Relaxed structures: SrIrNiSb2

The outermost plane of Ir on both faces of a (100) film of SrIrNiSb2 was replaced by Co, Ru or Rh. The film has 25 atoms in its cell. They relaxed, at the in-plane lattice that an earlier step gave it.

A (100) film of SrIrNiSb2, about 11 Å thick (on the ordered crystal's own axes), relaxed in PBEsol:
25
Lattice="4.5477 0 0 0 10.25 0 0 0 22.0952" pbc="T T F"
Sb 2.274 5.029 6.194
Sb 0 1.141 6.511
Ir 0 3.759 6.499
Sr 0 7.812 6.673
Ni 2.274 0.196 7.062
Ir 2.274 6.355 8.599
Sb 0 5.075 8.683
Sr 2.274 2.561 8.813
Ni 0 10.232 8.785
Sb 2.274 8.953 8.973
Ni 2.274 0.051 11.048
Sb 0 1.28 11.048
Ir 0 3.939 11.048
Sb 2.274 5.243 11.048
Sr 0 7.689 11.048
Sb 2.274 8.953 13.122
Sr 2.274 2.561 13.282
Ni 0 10.232 13.31
Sb 0 5.075 13.412
Ir 2.274 6.355 13.496
Ni 2.274 0.196 15.033
Sr 0 7.812 15.422
Sb 0 1.141 15.584
Ir 0 3.759 15.596
Sb 2.274 5.029 15.901

A (100) film of SrIrNiSb2, about 11 Å thick (on the ordered crystal's own axes), relaxed in r2SCAN:
25
Lattice="4.5477 0 0 0 10.25 0 0 0 22.0952" pbc="T T F"
Sb 2.274 5.054 6.124
Sb 0 1.134 6.433
Ir 0 3.773 6.457
Sr 0 7.795 6.572
Ni 2.274 0.189 7.008
Ir 2.274 6.35 8.578
Sb 0 5.068 8.656
Ni 0 10.242 8.732
Sr 2.274 2.557 8.782
Sb 2.274 8.958 8.933
Ni 2.274 0.027 11.048
Sb 0 1.27 11.048
Ir 0 3.947 11.048
Sb 2.274 5.246 11.048
Sr 0 7.697 11.048
Sb 2.274 8.958 13.162
Sr 2.274 2.557 13.313
Sb 0 5.068 13.439
Ni 0 10.242 13.363
Ir 2.274 6.35 13.517
Ni 2.274 0.189 15.088
Sr 0 7.795 15.523
Ir 0 3.773 15.638
Sb 0 1.134 15.662
Sb 2.274 5.054 15.971

A (100) film of SrIrNiSb2, about 11 Å thick (on the ordered crystal's own axes), with Co for the outermost Ir, spin-polarized, relaxed in PBEsol:
25
Lattice="4.5477 0 0 0 10.25 0 0 0 22.7071" pbc="T T F"
Sb 2.274 4.916 6.563
Co 0 3.803 6.849
Sb 0 1.274 6.883
Sr 0 7.805 7.004
Ni 2.274 0.248 7.394
Ir 2.274 6.339 8.913
Sb 0 5.026 8.96
Ni 0 10.231 9.07
Sr 2.274 2.553 9.176
Sb 2.274 8.948 9.269
Ni 2.274 0.035 11.354
Sb 0 1.26 11.354
Ir 0 3.931 11.354
Sb 2.274 5.239 11.354
Sr 0 7.676 11.354
Sb 2.274 8.948 13.438
Sr 2.274 2.553 13.531
Ni 0 10.231 13.637
Sb 0 5.026 13.747
Ir 2.274 6.339 13.795
Ni 2.274 0.248 15.313
Sr 0 7.805 15.703
Sb 0 1.274 15.824
Co 0 3.803 15.858
Sb 2.274 4.916 16.144

A (100) film of SrIrNiSb2, about 11 Å thick (on the ordered crystal's own axes), with Co for the outermost Ir, spin-polarized, relaxed in r2SCAN (doubtful):
25
Lattice="4.5477 0 0 0 10.25 0 0 0 22.7071" pbc="T T F"
Sb 2.274 5.127 6.464
Sb 0 1.114 6.749
Co 0 3.749 6.744
Sr 0 7.837 6.859
Ni 2.274 0.161 7.318
Ir 2.274 6.347 8.925
Sr 2.274 2.567 9.043
Sb 0 5.065 8.951
Ni 0 10.24 9.052
Sb 2.274 8.953 9.262
Ni 2.274 0.043 11.354
Sb 0 1.266 11.354
Ir 0 3.922 11.354
Sb 2.274 5.209 11.354
Sr 0 7.669 11.354
Sb 2.274 8.953 13.445
Sr 2.274 2.567 13.664
Ni 0 10.24 13.655
Sb 0 5.065 13.756
Ir 2.274 6.347 13.782
Ni 2.274 0.161 15.39
Sr 0 7.837 15.848
Sb 0 1.114 15.958
Co 0 3.749 15.963
Sb 2.274 5.127 16.243

A (100) film of SrIrNiSb2, about 11 Å thick (on the ordered crystal's own axes), with Ru for the outermost Ir, relaxed in PBEsol:
25
Lattice="4.5477 0 0 0 10.25 0 0 0 22.7071" pbc="T T F"
Sb 2.274 5.063 6.495
Ru 0 3.799 6.687
Sb 0 1.195 6.903
Sr 0 7.816 7.007
Ni 2.274 0.22 7.395
Sb 0 5.008 8.934
Ir 2.274 6.331 8.919
Sr 2.274 2.566 9.14
Ni 0 10.21 9.123
Sb 2.274 8.934 9.282
Ni 2.274 0.051 11.354
Sb 0 1.283 11.354
Ir 0 3.936 11.354
Sb 2.274 5.224 11.354
Sr 0 7.651 11.354
Sb 2.274 8.934 13.425
Sr 2.274 2.566 13.567
Ni 0 10.21 13.584
Sb 0 5.008 13.773
Ir 2.274 6.331 13.788
Ni 2.274 0.22 15.312
Sr 0 7.816 15.7
Sb 0 1.195 15.804
Ru 0 3.799 16.02
Sb 2.274 5.063 16.212

A (100) film of SrIrNiSb2, about 11 Å thick (on the ordered crystal's own axes), with Ru for the outermost Ir, relaxed in r2SCAN:
25
Lattice="4.5477 0 0 0 10.25 0 0 0 22.7071" pbc="T T F"
Sb 2.274 5.102 6.416
Ru 0 3.809 6.641
Sb 0 1.18 6.824
Sr 0 7.813 6.906
Ni 2.274 0.208 7.34
Sb 0 5.002 8.904
Ir 2.274 6.322 8.895
Sr 2.274 2.557 9.111
Ni 0 10.22 9.075
Sb 2.274 8.934 9.243
Ni 2.274 0.026 11.354
Sb 0 1.274 11.354
Ir 0 3.945 11.354
Sb 2.274 5.229 11.354
Sr 0 7.66 11.354
Sb 2.274 8.934 13.464
Sr 2.274 2.557 13.596
Ni 0 10.22 13.632
Sb 0 5.002 13.803
Ir 2.274 6.322 13.812
Ni 2.274 0.208 15.367
Sr 0 7.813 15.801
Sb 0 1.18 15.883
Ru 0 3.809 16.066
Sb 2.274 5.102 16.291

A (100) film of SrIrNiSb2, about 11 Å thick (on the ordered crystal's own axes), with Rh for the outermost Ir, relaxed in PBEsol:
25
Lattice="4.5477 0 0 0 10.25 0 0 0 22.7071" pbc="T T F"
Sb 2.274 5.055 6.512
Rh 0 3.786 6.773
Sb 0 1.149 6.858
Sr 0 7.81 6.979
Ni 2.274 0.196 7.38
Ir 2.274 6.347 8.911
Sb 0 5.056 8.971
Sr 2.274 2.559 9.133
Ni 0 10.224 9.107
Sb 2.274 8.942 9.285
Ni 2.274 0.05 11.354
Sb 0 1.279 11.354
Ir 0 3.939 11.354
Sb 2.274 5.245 11.354
Sr 0 7.67 11.354
Sb 2.274 8.942 13.422
Sr 2.274 2.559 13.574
Ni 0 10.224 13.6
Sb 0 5.056 13.736
Ir 2.274 6.347 13.796
Ni 2.274 0.196 15.327
Sr 0 7.81 15.728
Sb 0 1.149 15.849
Rh 0 3.786 15.934
Sb 2.274 5.055 16.196

A (100) film of SrIrNiSb2, about 11 Å thick (on the ordered crystal's own axes), with Rh for the outermost Ir, relaxed in r2SCAN:
25
Lattice="4.5477 0 0 0 10.25 0 0 0 22.7071" pbc="T T F"
Sb 2.274 5.089 6.442
Rh 0 3.803 6.73
Sb 0 1.133 6.775
Sr 0 7.797 6.876
Ni 2.274 0.185 7.326
Sb 0 5.052 8.946
Ir 2.274 6.342 8.892
Sr 2.274 2.553 9.1
Ni 0 10.234 9.052
Sb 2.274 8.946 9.247
Ni 2.274 0.026 11.354
Sb 0 1.265 11.354
Ir 0 3.944 11.354
Sb 2.274 5.247 11.354
Sr 0 7.679 11.354
Sb 2.274 8.946 13.46
Sr 2.274 2.553 13.608
Ni 0 10.234 13.656
Sb 0 5.052 13.761
Ir 2.274 6.342 13.815
Ni 2.274 0.185 15.381
Sr 0 7.797 15.831
Sb 0 1.133 15.932
Rh 0 3.803 15.977
Sb 2.274 5.089 16.265
